Relaxed point defects in HoIrRhSi2 (P4/nmm)

Each is one defect in a periodic cell, named by the atoms that it adds and removes. Nearby atoms may have rearranged, and its site needn't be the most stable one. Unless it was free, the lattice is the bulk crystal's, which may come from another functional.

One interstitial H atom (HHo4Ir4Rh4Si8), relaxed in r2SCAN with the lattice free:
21
Lattice="-4.0505 -4.0552 0 -8.1009 0 0 20.2523 0 -9.8939" pbc="T T T"
Ir 11.161 -3.006 -9.881
Ir 15.212 -3.006 -9.886
Ir 13.186 -0.978 -9.881
Ir 17.237 -0.978 -9.881
Si 11.161 -0.979 -8.605
Si 15.212 -0.978 -8.605
Ho 5.127 -3.006 -7.437
Ho 9.094 -3.006 -7.437
H 3.06 -3.006 -6.639
Si 7.111 -1.04 -6.19
Si 11.161 -0.916 -6.19
Rh -0.99 -3.006 -4.894
Rh 3.06 -3.006 -4.938
Rh 1.035 -0.978 -4.93
Rh 5.085 -0.978 -4.93
Si -3.014 -3.006 -3.66
Si 1.033 -3.006 -3.66
Ho -0.99 -0.964 -2.451
Ho 3.06 -0.993 -2.451
Si -7.07 -3.006 -1.261
Si -3.012 -3.006 -1.261
